Relaxed point defects in Hf6C5N (C2/m)

Each is one defect in a periodic cell, named by the atoms that it adds and removes. Nearby atoms may have rearranged, and its site needn't be the most stable one. Unless it was free, the lattice is the bulk crystal's, which may come from another functional.

Mo in place of one N atom (C30Hf36MoN5), relaxed in r2SCAN:
72
Lattice="0 9.8078 0 -6.6071 -4.9039 -5.3389 -3.7711 0 10.6769" pbc="T T T"
Hf -5.696 -3.237 -4
Hf -5.696 3.241 -4
C -4.802 -1.59 -2.68
C -4.803 1.594 -2.68
N -4.729 4.906 -2.669
Mo -6.63 0.002 -2.49
Hf -3.827 0.002 -1.344
Hf -3.779 3.278 -1.334
Hf -6.622 4.906 -1.315
Hf -3.779 6.533 -1.334
Hf -6.646 -1.914 -1.078
Hf -6.646 1.918 -1.077
C -2.838 -1.638 -0.001
C -5.713 0.002 -0.032
C -0.02 0.002 -0.003
C -2.838 1.642 -0.001
C -2.828 4.906 -0.013
C -5.631 3.355 0.075
C -5.631 6.457 0.075
Hf -7.567 0.002 1.331
Hf -1.885 0.002 1.327
Hf -1.894 3.232 1.294
Hf -1.894 6.58 1.294
Hf -7.582 -3.313 1.397
Hf -4.71 -1.642 1.356
Hf -4.71 1.645 1.356
Hf -7.582 3.317 1.397
Hf -4.653 4.906 1.366
C -6.599 -1.649 2.663
N -3.776 0.002 2.659
C -0.956 1.604 2.685
C -6.599 1.653 2.663
C -3.767 3.256 2.685
N -6.61 4.906 2.697
C -3.767 6.555 2.685
C -0.956 8.207 2.686
Hf -8.484 -1.681 3.93
Hf -8.484 1.685 3.93
Hf -5.642 0.002 3.983
Hf -2.852 1.627 4.019
Hf -5.659 3.272 4.009
Hf -8.521 4.906 4.041
Hf -2.838 4.906 4.04
Hf -5.659 6.54 4.009
Hf -2.852 8.185 4.019
C -7.455 0.002 5.221
C -7.56 -3.275 5.332
C -4.732 -1.629 5.336
C -4.732 1.633 5.336
C -7.56 3.279 5.332
C -4.711 4.906 5.332
C -1.905 0.002 5.363
C -1.922 3.235 5.401
C -1.922 6.577 5.401
Hf -9.253 0.002 6.245
Hf -6.6 -1.645 6.651
Hf -3.789 0.002 6.669
Hf -6.6 1.648 6.651
Hf -3.798 3.266 6.668
Hf -6.637 4.906 6.66
Hf -3.798 6.546 6.668
N -5.685 0.002 7.991
C -2.847 1.621 8.004
C -5.696 3.258 7.994
N -2.843 4.906 7.97
C -5.696 6.554 7.994
C -2.847 8.191 8.004
Hf -4.733 1.629 9.331
Hf -4.747 4.906 9.296
Hf -4.733 8.183 9.331
C -3.767 3.24 10.582
C -3.767 6.572 10.582

W in place of one Hf atom (C30Hf35N6W), relaxed in r2SCAN:
72
Lattice="0 9.8078 0 -6.6071 -4.9039 -5.3389 -3.7711 0 10.6769" pbc="T T T"
C -6.604 -1.634 -5.33
C -6.604 1.637 -5.33
C -6.601 4.906 -5.322
Hf -5.649 -3.281 -3.987
Hf -5.655 0.002 -4.007
Hf -5.649 3.285 -3.987
C -4.719 -1.648 -2.663
N -7.545 0.002 -2.666
C -4.72 1.652 -2.663
N -4.696 4.906 -2.678
C -7.535 -3.31 -2.627
C -7.535 3.314 -2.627
Hf -6.603 -1.654 -1.329
Hf -3.773 0.002 -1.325
Hf -6.603 1.658 -1.329
Hf -3.773 3.286 -1.344
Hf -3.773 6.526 -1.344
W -6.732 4.906 -1.237
C -8.488 -1.638 -0.004
C -2.829 -1.634 0.002
C -5.658 0.002 -0.007
C -8.488 1.642 -0.004
C -2.829 1.638 0.002
C -5.692 3.315 -0.027
C -8.438 4.906 -0.038
C -2.833 4.906 0.003
C -5.692 6.497 -0.027
Hf -7.547 -3.255 1.339
Hf -4.727 -1.65 1.311
Hf -7.542 0.002 1.323
Hf -1.874 0.002 1.343
Hf -4.727 1.654 1.311
Hf -7.547 3.259 1.339
Hf -1.877 3.252 1.339
Hf -4.718 4.906 1.315
Hf -1.877 6.559 1.339
C -9.429 -3.266 2.671
C -6.601 -1.636 2.665
N -9.433 0.002 2.67
N -3.771 0.002 2.661
C -6.601 1.64 2.665
C -9.429 3.27 2.671
C -3.77 3.27 2.665
N -6.602 4.906 2.66
C -3.77 6.542 2.665
Hf -8.485 -1.639 4.01
Hf -5.66 0.002 4
Hf -8.485 1.643 4.01
Hf -2.831 1.651 3.998
Hf -5.65 3.265 4.007
Hf -8.489 4.906 4.014
Hf -2.828 4.906 4.004
Hf -5.65 6.546 4.007
Hf -2.831 8.161 3.998
C -7.544 -3.268 5.34
C -4.712 -1.632 5.334
C -7.541 0.002 5.343
C -4.712 1.636 5.334
C -7.544 3.272 5.34
C -4.714 4.906 5.338
Hf -3.74 0.002 6.65
Hf -6.593 -1.632 6.669
Hf -6.593 1.636 6.669
Hf -3.766 3.268 6.67
Hf -6.582 4.906 6.66
Hf -3.766 6.544 6.67
N -5.654 0.002 8.009
C -5.652 3.267 8.013
C -5.652 6.545 8.013
Hf -4.705 1.639 9.346
Hf -4.705 8.173 9.346
Hf -4.711 4.906 9.358

W in place of one C atom (C29Hf36N6W), relaxed in r2SCAN:
72
Lattice="0 9.8078 0 -6.6071 -4.9039 -5.3389 -3.7711 0 10.6769" pbc="T T T"
Hf -5.65 0.013 -3.994
Hf -5.68 3.243 -4.003
Hf -5.581 -3.46 -3.589
N -7.547 0.001 -2.657
C -4.75 1.631 -2.686
C -7.551 3.267 -2.654
C -7.568 -3.298 -2.576
C -4.701 -1.653 -2.598
N -4.669 4.813 -2.568
Hf -6.615 -1.631 -1.29
Hf -3.847 -0.03 -1.317
Hf -6.616 1.648 -1.335
Hf -3.8 3.255 -1.319
Hf -6.65 4.871 -1.237
Hf -3.725 6.545 -1.245
C -8.504 -4.894 0.037
C -8.494 -1.613 0.006
C -5.666 0.007 -0.002
C -0.011 0.117 0.018
C -2.882 1.604 0.003
C -5.663 3.272 0.023
C -2.816 4.892 0.02
C -5.658 6.538 0.041
C -2.81 8.176 0.014
Hf -7.538 -3.254 1.334
Hf -4.685 -1.634 1.333
Hf -1.878 0.014 1.332
Hf -7.514 0.069 1.262
Hf -4.712 1.656 1.333
Hf -4.702 4.911 1.344
Hf -1.876 6.537 1.346
Hf -1.891 3.245 1.351
Hf -7.553 3.288 1.353
C -6.501 -1.602 2.6
N -9.407 0.067 2.604
N -3.761 0.018 2.674
C -6.597 1.678 2.662
C -3.758 3.279 2.673
N -6.608 4.931 2.68
C -3.766 6.55 2.68
Hf -8.239 -1.39 3.752
Hf -5.596 0.06 4
Hf -8.487 1.705 3.99
Hf -2.826 1.66 4.027
Hf -5.662 3.304 3.996
Hf -2.834 4.918 4.01
Hf -8.538 4.977 4.038
Hf -5.646 6.565 4.001
Hf -2.827 8.174 4.014
W -9.968 -2.28 5.126
C -7.658 -3.199 5.341
C -4.714 -1.613 5.334
C -7.505 0.05 5.308
C -10.374 1.652 5.333
C -4.715 1.661 5.335
C -7.565 3.304 5.321
C -4.736 4.932 5.339
C -1.888 6.559 5.332
Hf -6.642 -1.64 6.649
Hf -3.769 -0.003 6.65
Hf -6.66 1.665 6.591
Hf -3.788 3.278 6.661
Hf -6.583 4.906 6.668
Hf -3.778 6.561 6.665
N -5.732 -0.075 7.933
C -5.714 3.274 7.956
C -5.643 6.534 8.025
C -2.843 8.2 8.011
C -2.872 1.716 8.071
Hf -5.029 1.486 9.111
Hf -4.719 4.903 9.333
Hf -4.715 8.153 9.344

W in place of one N atom (C30Hf36N5W), relaxed in r2SCAN:
72
Lattice="0 9.8078 0 -6.6071 -4.9039 -5.3389 -3.7711 0 10.6769" pbc="T T T"
Hf -5.696 -3.236 -4.001
Hf -5.696 3.24 -4.001
C -4.82 -1.577 -2.683
C -4.82 1.581 -2.683
N -4.73 4.906 -2.671
W -6.707 0.002 -2.52
Hf -3.84 0.002 -1.343
Hf -3.779 3.279 -1.33
Hf -6.621 4.906 -1.314
Hf -3.779 6.533 -1.33
Hf -6.643 -1.92 -1.065
Hf -6.643 1.924 -1.065
C -2.842 -1.634 -0.006
C -5.71 0.002 -0.023
C -0.021 0.002 -0.002
C -2.842 1.638 -0.006
C -2.83 4.906 -0.019
C -5.623 3.359 0.081
C -5.623 6.453 0.081
Hf -7.563 0.002 1.337
Hf -1.884 0.002 1.328
Hf -1.889 3.237 1.298
Hf -1.889 6.575 1.298
Hf -7.581 -3.314 1.401
Hf -4.705 -1.644 1.359
Hf -4.705 1.647 1.36
Hf -7.581 3.318 1.401
Hf -4.653 4.906 1.369
C -6.599 -1.648 2.664
N -3.771 0.002 2.662
C -0.954 1.6 2.688
C -6.599 1.652 2.664
C -3.766 3.255 2.687
N -6.606 4.906 2.7
C -3.766 6.557 2.687
C -0.954 8.211 2.688
Hf -8.482 -1.685 3.928
Hf -8.482 1.689 3.928
Hf -5.639 0.002 3.982
Hf -2.85 1.627 4.021
Hf -5.653 3.275 4.01
Hf -8.522 4.906 4.041
Hf -2.82 4.906 4.034
Hf -5.653 6.537 4.01
Hf -2.85 8.185 4.021
C -7.444 0.002 5.219
C -7.56 -3.275 5.333
C -4.73 -1.63 5.337
C -4.73 1.634 5.338
C -7.56 3.279 5.333
C -4.713 4.906 5.335
C -1.903 0.002 5.364
C -1.92 3.231 5.407
C -1.92 6.581 5.407
Hf -9.246 0.002 6.225
Hf -6.6 -1.643 6.65
Hf -3.788 0.002 6.67
Hf -6.6 1.647 6.65
Hf -3.796 3.267 6.665
Hf -6.637 4.906 6.659
Hf -3.796 6.544 6.665
N -5.687 0.002 7.988
C -2.846 1.618 8.004
C -5.698 3.256 7.994
N -2.843 4.906 7.968
C -5.698 6.555 7.994
C -2.846 8.193 8.004
Hf -4.735 1.631 9.331
Hf -4.749 4.906 9.292
Hf -4.735 8.181 9.331
C -3.763 3.237 10.57
C -3.763 6.575 10.57

Co in place of one Hf atom (C30CoHf35N6, net moment 1.3 μB), relaxed in r2SCAN:
72
Lattice="0 9.8078 0 -6.6071 -4.9039 -5.3389 -3.7711 0 10.6769" pbc="T T T"
C -6.598 -4.878 -5.326
C -6.607 1.654 -5.337
Co -5.777 -3.084 -4.141
Hf -5.665 -0.025 -4.018
Hf -5.649 3.289 -3.984
C -7.534 -3.265 -2.684
C -4.733 -1.648 -2.684
N -7.54 -0.017 -2.676
C -4.716 1.627 -2.667
C -7.537 3.273 -2.67
N -4.658 4.809 -2.585
Hf -6.585 -1.666 -1.373
Hf -6.572 4.902 -1.351
Hf -3.794 6.508 -1.359
Hf -3.777 -0.017 -1.336
Hf -6.593 1.629 -1.331
Hf -3.76 3.243 -1.318
C -5.657 -0.007 0
C -8.491 1.632 -0.002
C -2.813 1.616 0.008
C -5.659 3.259 0.01
C -8.486 4.902 0
C -2.833 4.906 0.009
C -5.659 6.532 -0.015
C -2.828 8.168 -0.001
Hf -7.548 -3.271 1.329
Hf -4.715 -1.639 1.323
Hf -7.544 -0.007 1.324
Hf -1.833 0.017 1.328
Hf -4.713 1.629 1.34
Hf -7.549 3.269 1.335
Hf -1.851 3.256 1.328
Hf -4.699 4.894 1.326
Hf -1.886 6.55 1.322
C -9.436 -3.264 2.683
C -6.606 -1.639 2.666
N -3.772 -0.002 2.675
C -6.604 1.637 2.673
C -3.771 3.265 2.671
N -6.605 4.903 2.671
C -3.779 6.541 2.675
Hf -8.506 -1.646 4.026
Hf -5.671 -0.003 4.015
Hf -8.499 1.648 4.01
Hf -2.814 1.638 3.999
Hf -5.665 3.269 4.013
Hf -2.831 4.901 4.01
Hf -5.67 6.542 4.01
Hf -2.819 8.174 4.003
Hf -8.515 4.927 4.052
C -7.57 -3.262 5.347
C -4.721 -1.636 5.339
C -7.556 -0.01 5.341
C -4.711 1.632 5.336
C -7.554 3.281 5.347
C -1.884 3.267 5.337
C -4.721 4.905 5.341
Hf -6.651 -1.667 6.663
Hf -3.775 -0.004 6.672
Hf -6.603 1.631 6.684
Hf -3.78 3.268 6.673
Hf -6.64 4.903 6.692
Hf -3.782 6.542 6.667
N -5.66 -0.001 8.008
C -5.659 3.262 7.998
N -2.829 4.912 7.997
C -5.673 6.55 8.006
C -2.831 8.172 8.01
Hf -4.72 8.179 9.349
Hf -4.685 1.652 9.378
Hf -4.714 4.897 9.36
C -3.804 3.329 10.63

Co in place of one C atom (C29CoHf36N6), relaxed in r2SCAN:
72
Lattice="0 9.8078 0 -6.6071 -4.9039 -5.3389 -3.7711 0 10.6769" pbc="T T T"
Hf -5.576 -3.266 -4.068
Hf -5.658 -0.004 -4.016
Hf -5.668 3.273 -4.009
C -4.699 -1.629 -2.673
C -4.717 1.639 -2.672
N -4.691 4.891 -2.671
Hf -6.57 -1.566 -1.278
Hf -3.778 0.008 -1.346
Hf -6.608 1.64 -1.338
Hf -3.766 3.258 -1.347
Hf -6.565 4.834 -1.264
Hf -3.786 6.54 -1.344
C -2.832 -1.631 -0.003
C -5.666 -0.001 -0.002
C -8.491 1.634 0.004
C -2.839 1.631 -0.012
C -5.66 3.273 0.002
C -2.827 4.903 0.001
C -5.654 6.535 0.012
Hf -7.556 -3.265 1.328
Hf -4.727 -1.645 1.347
Hf -1.928 -0.07 1.263
Hf -7.554 0.01 1.334
Hf -4.707 1.637 1.343
Hf -7.559 3.253 1.339
Hf -1.923 3.338 1.277
Hf -4.715 4.912 1.345
Hf -1.885 6.544 1.337
C -6.605 -1.638 2.675
N -3.802 -0.013 2.671
C -6.607 1.637 2.672
Co -0.943 1.626 2.669
C -3.793 3.275 2.672
N -6.602 4.903 2.677
N -0.943 4.936 2.669
C -3.776 6.543 2.671
C -0.943 8.153 2.669
Hf -8.488 -1.632 3.992
Hf -5.683 -0.01 4.008
Hf -8.486 1.639 4.012
Hf -5.673 3.276 4.001
Hf -8.493 4.897 3.996
Hf -2.835 4.899 4.015
Hf -5.65 6.544 4.004
Hf -2.825 8.177 4.008
Hf -2.916 1.637 4.068
C -10.371 -1.624 5.32
C -7.548 0.006 5.338
C -4.716 1.631 5.342
C -7.547 3.267 5.337
C -4.716 4.91 5.338
C -7.547 6.535 5.335
C -4.717 8.171 5.34
C -1.893 3.279 5.357
C -1.892 9.797 5.358
Hf -6.59 -1.628 6.675
Hf -3.771 -0.007 6.68
Hf -6.614 1.64 6.672
Hf -3.776 3.272 6.684
Hf -6.581 4.893 6.668
Hf -3.778 6.543 6.665
N -5.662 -0.001 7.999
C -2.828 1.638 8.008
C -5.659 3.266 8.001
N -2.828 4.903 8.008
C -5.657 6.541 8.005
C -2.828 8.169 8.008
Hf -4.707 1.639 9.348
Hf -4.71 4.914 9.343
Hf -4.705 8.157 9.337
C -3.773 6.538 10.672
C -3.765 9.797 10.658

Co in place of one N atom (C30CoHf36N5), relaxed in r2SCAN:
72
Lattice="0 9.8078 0 -6.6071 -4.9039 -5.3389 -3.7711 0 10.6769" pbc="T T T"
Hf -5.576 0 -4.076
Hf -5.668 -3.261 -4.009
Hf -5.668 3.261 -4.009
C -4.692 -1.651 -2.672
C -4.692 1.651 -2.672
N -4.715 4.904 -2.675
Hf -6.564 -1.708 -1.269
Hf -3.796 0 -1.341
Hf -6.564 1.708 -1.269
Hf -3.767 3.276 -1.349
Hf -6.614 4.904 -1.329
Hf -3.767 6.532 -1.349
C -8.502 -1.649 0.029
C -2.831 -1.63 -0.004
C -5.645 0 0.023
C -8.502 1.649 0.029
C -2.831 1.63 -0.004
C -5.662 3.274 0.004
C -8.49 4.904 0.006
C -2.848 4.904 -0.023
C -5.662 6.534 0.004
Hf -7.557 -3.275 1.343
Hf -4.725 -1.628 1.349
Hf -7.551 0 1.327
Hf -1.879 0 1.328
Hf -4.725 1.628 1.349
Hf -1.929 3.196 1.269
Hf -7.557 3.275 1.343
Hf -4.696 4.904 1.341
Hf -1.929 6.612 1.269
C -6.605 -1.637 2.675
N -3.777 0 2.674
C -6.605 1.637 2.675
C -0.943 1.61 2.669
C -3.801 3.253 2.672
N -6.607 4.904 2.676
Co -0.943 4.904 2.669
C -3.801 6.554 2.672
C -0.943 8.198 2.669
Hf -8.487 -1.645 3.993
Hf -5.655 0 4.007
Hf -8.487 1.645 3.993
Hf -2.824 1.643 4.009
Hf -5.672 3.257 4.005
Hf -8.497 4.904 4.017
Hf -5.672 6.551 4.005
Hf -2.824 8.165 4.009
Hf -2.916 4.904 4.075
C -4.716 -1.631 5.34
C -7.542 0 5.329
C -4.716 1.631 5.34
C -7.548 3.273 5.336
C -4.722 4.904 5.348
C -7.548 6.535 5.336
Hf -6.591 -1.647 6.671
Hf -3.767 0 6.66
Hf -6.591 1.647 6.671
Hf -3.777 3.258 6.683
Hf -6.609 4.904 6.67
Hf -3.777 6.549 6.683
N -5.657 0 8
C -2.828 1.633 8.008
C -5.659 3.267 8.001
N -2.828 4.904 8.008
C -5.659 6.541 8.001
C -2.828 8.175 8.008
Hf -4.707 1.628 9.333
Hf -4.713 4.904 9.349
Hf -4.707 8.179 9.333
C -3.762 3.255 10.647
C -3.762 6.553 10.647
C -3.773 0 10.671
